Relaxed surfaces of GeO2 (P3121)

Miller indices refer to the conventional cell with roughly a = 5.0 Å, c = 5.7 Å. A slab's termination, or an adsorbate's site, needn't be the most stable one. Unless it was free, the lattice is the bulk crystal's, which may come from another functional.

A (0001) slab (9 Ge and 18 O atoms), relaxed in r2SCAN+rVV10 with the first 13 atoms held:
27
Lattice="4.9248 0 0 -2.4624 4.265 0 0 0 29.9447" pbc="T T F"
Ge 1.362 2.359 11.207
O 0.737 3.909 11.697
O 1.171 1.316 12.599
Ge 2.201 0 13.089
O -1.291 2.949 13.58
O 3.199 0.356 14.482
Ge -1.101 1.906 14.972
O 0.554 1.672 15.463
O 3.017 2.593 16.364
Ge 1.362 2.359 16.855
O 0.737 3.909 17.346
O 1.171 1.316 18.247
Ge 2.201 0 18.738
O 1.91 1.502 7.753
O -0.585 2.836 7.845
O 1.937 4.254 7.949
Ge 0.299 1.442 8.379
Ge 2.748 2.825 8.513
O 0.339 1.461 10.117
O 2.808 2.706 10.282
O -1.285 3.187 19.663
O 3.49 0.437 19.828
Ge -1.358 3.298 21.431
Ge 3.527 0.462 21.566
O 0.273 0.45 21.995
O 2.761 1.924 22.1
O 0.206 3.362 22.191

A (10-12) slab (15 Ge and 30 O atoms), relaxed in r2SCAN+rVV10:
45
Lattice="4.9248 0 0 0 10.2307 0 0 0 25.591" pbc="T T F"
O 3.201 5.813 6.825
O 0.966 7.81 7.18
O 0.243 0.222 7.579
Ge 1.959 6.456 7.647
Ge 0.201 8.84 8.352
Ge 1.18 0.924 8.93
O 2.855 1.375 8.87
O 1.222 6.095 9.207
O 3.722 8.121 9.162
O 3.149 4.162 9.517
O 0.422 2.366 9.551
O 1.165 9.531 9.698
Ge 3.645 2.554 9.899
Ge 2.11 5.216 10.439
Ge 3.731 7.892 10.944
O 3.091 6.334 11.343
O 3.34 2.317 11.605
O 1.05 4.42 11.552
O 0.411 7.827 11.615
O 2.92 9.171 11.828
O 0.534 0.541 11.928
Ge 1.232 9.217 12.287
Ge 4.423 1.642 12.796
Ge 1.232 4.298 13.304
O 0.534 2.744 13.663
O 2.92 4.344 13.763
O 3.34 0.967 13.986
O 0.411 5.688 13.976
O 1.05 9.095 14.039
O 3.091 7.181 14.248
Ge 3.731 5.622 14.647
Ge 2.11 8.298 15.152
Ge 3.645 0.73 15.692
O 1.165 3.984 15.893
O 0.422 0.918 16.04
O 3.149 9.353 16.074
O 3.722 5.394 16.429
O 1.222 7.419 16.384
O 2.855 1.909 16.721
Ge 1.18 2.36 16.661
Ge 0.201 4.675 17.239
Ge 1.959 7.059 17.944
O 0.243 3.062 18.012
O 0.966 5.705 18.411
O 3.201 7.702 18.766

A (10-12) slab (24 Ge and 48 O atoms), relaxed in r2SCAN+rVV10 with the first 26 atoms held:
72
Lattice="4.9248 0 0 0 10.2307 0 0 0 32.6555" pbc="T T F"
Ge 1.362 4.271 13.313
O 0.737 2.708 13.76
O 3.634 0.816 13.931
O 3.017 4.347 13.851
O 1.171 9.143 14.014
O 0.554 5.612 14.095
O 3.199 7.251 14.186
Ge 3.824 5.688 14.633
Ge 2.201 8.317 15.15
Ge 3.824 0.715 15.668
O 3.199 9.382 16.114
O 0.554 0.791 16.206
O 1.171 7.49 16.286
O 3.017 2.056 16.449
O 3.634 5.587 16.369
O 0.737 3.695 16.541
Ge 1.362 2.132 16.988
Ge 4.664 4.761 17.505
Ge 1.362 7.39 18.022
O 0.737 5.826 18.469
O 3.634 3.934 18.641
O 3.017 7.466 18.561
O 1.171 2.031 18.724
O 0.554 8.731 18.804
O 3.199 0.139 18.896
Ge 3.824 8.807 19.343
O 3.39 5.792 6.857
O 1.141 7.779 7.186
O 0.402 0.189 7.6
Ge 2.142 6.436 7.67
Ge 0.352 8.797 8.351
Ge 1.33 0.878 8.968
O 3.015 1.302 8.961
O 1.387 6.073 9.223
O 3.881 8.056 9.162
O 0.579 2.346 9.537
O 3.278 4.113 9.524
O 1.303 9.474 9.71
Ge 3.812 2.523 9.933
Ge 2.266 5.184 10.452
Ge 3.901 7.847 10.95
O 3.271 6.281 11.358
O 1.184 4.404 11.568
O 0.576 7.799 11.635
O 3.58 2.362 11.66
O 3.09 9.145 11.793
O 0.781 0.567 11.873
Ge 1.405 9.211 12.268
Ge 4.674 1.621 12.805
Ge 2.211 1.226 19.85
Ge 3.868 3.867 20.388
O 3.244 2.28 20.782
O 0.627 3.933 20.862
O 1.118 0.485 20.996
O 3.039 5.279 21.021
O 3.647 8.674 21.087
O 0.808 6.796 21.298
Ge 1.439 5.231 21.706
Ge 4.728 7.894 22.203
Ge 1.349 0.324 22.723
O 3.765 3.604 22.945
O 3.041 0.501 23.119
O 0.816 8.965 23.131
O 3.849 7.005 23.432
O 1.419 5.022 23.494
O 0.553 1.545 23.694
Ge 3.792 1.969 23.687
Ge 2.814 4.281 24.304
Ge 4.604 6.641 24.986
O 2.865 2.658 25.055
O 3.603 5.299 25.47
O 0.927 7.285 25.798
